Relaxed crystal structures

Mg2GaPN4 (Pc), relaxed in r2SCAN+rVV10:
{"group": "Pn", "cell": {"a": 6.449, "b": 5.365, "c": 5.059, "beta": 90.15}, "sites": [["Mg", "2a", 0.235, 0.1726, 0.01], ["Mg", "2a", 0.4892, 0.6561, 0.0121], ["Ga", "2a", 0.7405, 0.1783, 0.0039], ["P", "2a", -0.0114, 0.6795, 0.0008], ["N", "2a", 0.9776, 0.3842, 0.0986], ["N", "2a", -0.0011, 0.6945, 0.6757], ["N", "2a", 0.2015, 0.807, 0.1221], ["N", "2a", 0.7762, 0.8288, 0.1008]]}

Ga3SiCN3 (Pmn21), relaxed in r2SCAN+rVV10:
{"group": "Pmn2_1", "cell": {"a": 3.141, "b": 10.92, "c": 5.143}, "sites": [["Si", "2a", 0, 0.0413, 0], ["C", "2a", 0, 0.0303, 0.3663], ["Ga", "2a", 0, 0.2006, 0.5126], ["N", "2a", 0, 0.1989, 0.9], ["Ga", "2a", 0, 0.7124, 0.5228], ["N", "2a", 0, 0.7083, 0.9004], ["Ga", "2a", 0, 0.5417, 0.0229], ["N", "2a", 0, 0.5452, 0.4004]]}

GaTe (P63/mmc), no spin, relaxed in r2SCAN+rVV10:
{"group": "P6_3/mmc", "cell": {"a": 4.071, "c": 17.049}, "sites": [["Ga", "4f", "1/3", "2/3", 0.1788], ["Te", "4f", "1/3", "2/3", 0.6047]]}
